Relaxed surfaces of Nb3Hf2C4 (C2/m)

Miller indices refer to the conventional cell with roughly a = 10.7 Å, b = 3.2 Å, c = 7.9 Å, beta = 121.6°. A slab's termination, or an adsorbate's site, needn't be the most stable one. Unless it was free, the lattice is the bulk crystal's, which may come from another functional.

A (31-2) slab (16 C, 8 Hf and 12 Nb atoms), relaxed in RPBE:
36
Lattice="7.053 0 0 -0.1617 7.2832 0 0 0 22.205" pbc="T T F"
C 2.079 0.673 7.589
C 3.457 3.646 7.551
C 0.538 5.062 7.588
C 4.812 6.538 7.551
Hf 4.182 1.424 7.698
Hf 1.34 2.894 7.729
Nb 5.44 4.533 7.66
Nb 2.69 5.786 7.803
Nb -0.074 7.077 7.807
Nb 4.764 6.604 9.817
C 4.219 1.409 9.927
C 1.35 2.844 9.945
C 2.693 5.789 9.927
C 6.885 7.225 9.947
Nb 2.113 0.688 9.999
Hf 3.492 3.605 9.958
Hf 0.568 5.02 10.005
Nb 6.339 2.016 10.066
Nb 4.185 1.495 12.139
Nb 1.358 2.823 12.206
Hf 2.741 5.774 12.2
Hf 6.87 7.189 12.247
C 2.12 0.667 12.26
C 6.305 2.101 12.278
C 3.477 3.569 12.258
C 0.616 5.005 12.278
Nb 5.598 4.19 12.388
Nb 3.383 3.717 14.398
Nb 0.619 5.007 14.402
Hf 2.13 0.617 14.476
Hf 6.342 2.086 14.507
Nb 4.922 6.26 14.545
C 1.391 2.838 14.616
C 2.771 5.732 14.617
C 5.55 4.256 14.654
C -0.148 7.148 14.654

A (31-2) slab with H added as an adsorbate (16 C, 1 H, 8 Hf and 12 Nb atoms), relaxed in RPBE with the first 18 atoms held:
37
Lattice="7.053 0 0 -0.1617 7.2832 0 0 0 22.205" pbc="T T F"
C 2.079 0.673 6.339
C 3.457 3.646 6.301
C 0.538 5.062 6.338
C 4.812 6.538 6.301
Hf 4.182 1.424 6.448
Nb 5.44 4.533 6.41
Hf 1.34 2.894 6.479
Nb 2.69 5.786 6.553
Nb -0.074 7.077 6.557
Nb 4.764 6.604 8.567
Nb 2.113 0.688 8.749
C 4.219 1.409 8.677
C 1.35 2.844 8.695
Hf 3.492 3.605 8.708
C 2.693 5.789 8.677
C 6.885 7.225 8.697
Nb 6.339 2.016 8.816
Hf 0.568 5.02 8.755
Nb 4.182 1.494 10.856
Hf 2.744 5.776 10.946
C 2.12 0.667 11.015
C 6.302 2.094 11.038
Nb 1.359 2.817 10.956
C 3.474 3.572 11.005
C 0.612 5.003 11.033
Hf 6.865 7.185 11
Nb 5.596 4.178 11.138
Nb 3.384 3.739 13.147
Hf 2.149 0.602 13.232
Nb 0.59 4.998 13.154
Hf 6.346 2.058 13.271
C 2.759 5.707 13.348
Nb 4.914 6.3 13.325
C 1.41 2.823 13.382
C 5.542 4.231 13.405
C -0.126 7.134 13.405
H 4.368 0.883 13.914

A (31-2) slab with H added as an adsorbate (16 C, 1 H, 8 Hf and 12 Nb atoms), relaxed in RPBE with the first 18 atoms held:
37
Lattice="7.053 0 0 -0.1617 7.2832 0 0 0 22.205" pbc="T T F"
C 2.079 0.673 6.339
C 3.457 3.646 6.301
C 0.538 5.062 6.338
C 4.812 6.538 6.301
Hf 4.182 1.424 6.448
Nb 5.44 4.533 6.41
Hf 1.34 2.894 6.479
Nb 2.69 5.786 6.553
Nb -0.074 7.077 6.557
Nb 4.764 6.604 8.567
Nb 2.113 0.688 8.749
C 4.219 1.409 8.677
C 1.35 2.844 8.695
Hf 3.492 3.605 8.708
C 2.693 5.789 8.677
C 6.885 7.225 8.697
Nb 6.339 2.016 8.816
Hf 0.568 5.02 8.755
Nb 4.183 1.492 10.877
Nb 1.358 2.82 10.947
Hf 2.744 5.772 10.95
C 2.117 0.667 11.007
C 6.303 2.101 11.028
C 3.477 3.569 11.005
C 0.62 5.005 11.031
Hf 6.864 7.185 10.991
Nb 5.6 4.197 11.129
Nb 3.385 3.702 13.144
Hf 2.106 0.611 13.215
H 4.12 1.617 13.247
Hf 6.359 2.096 13.246
Nb 0.633 5.004 13.156
Nb 4.918 6.237 13.289
C 1.399 2.841 13.374
C 5.559 4.249 13.397
C 2.77 5.742 13.377
C 6.882 7.148 13.411

A (31-2) slab with N added as an adsorbate (16 C, 8 Hf, 1 N and 12 Nb atoms), relaxed in RPBE with the first 18 atoms held:
37
Lattice="7.053 0 0 -0.1617 7.2832 0 0 0 22.205" pbc="T T F"
C 2.079 0.673 6.339
C 3.457 3.646 6.301
C 0.538 5.062 6.338
C 4.812 6.538 6.301
Hf 4.182 1.424 6.448
Nb 5.44 4.533 6.41
Hf 1.34 2.894 6.479
Nb 2.69 5.786 6.553
Nb -0.074 7.077 6.557
Nb 4.764 6.604 8.567
Nb 2.113 0.688 8.749
C 4.219 1.409 8.677
C 1.35 2.844 8.695
Hf 3.492 3.605 8.708
C 2.693 5.789 8.677
C 6.885 7.225 8.697
Nb 6.339 2.016 8.816
Hf 0.568 5.02 8.755
Nb 4.187 1.504 10.944
Hf 2.739 5.768 10.948
C 2.114 0.67 11.015
C 6.305 2.113 11.025
Nb 1.352 2.832 10.958
C 3.473 3.576 11.013
C 0.623 5.015 11.04
Hf 6.867 7.186 10.981
Nb 5.6 4.226 11.097
Nb 3.438 3.617 13.127
Hf 2.176 0.654 13.217
Hf 6.28 2.068 13.237
Nb 0.606 5.012 13.151
Nb 4.845 6.392 13.222
N 4.203 1.4 13.293
C 1.386 2.879 13.343
C 5.553 4.306 13.308
C 2.753 5.716 13.344
C 6.878 7.141 13.389
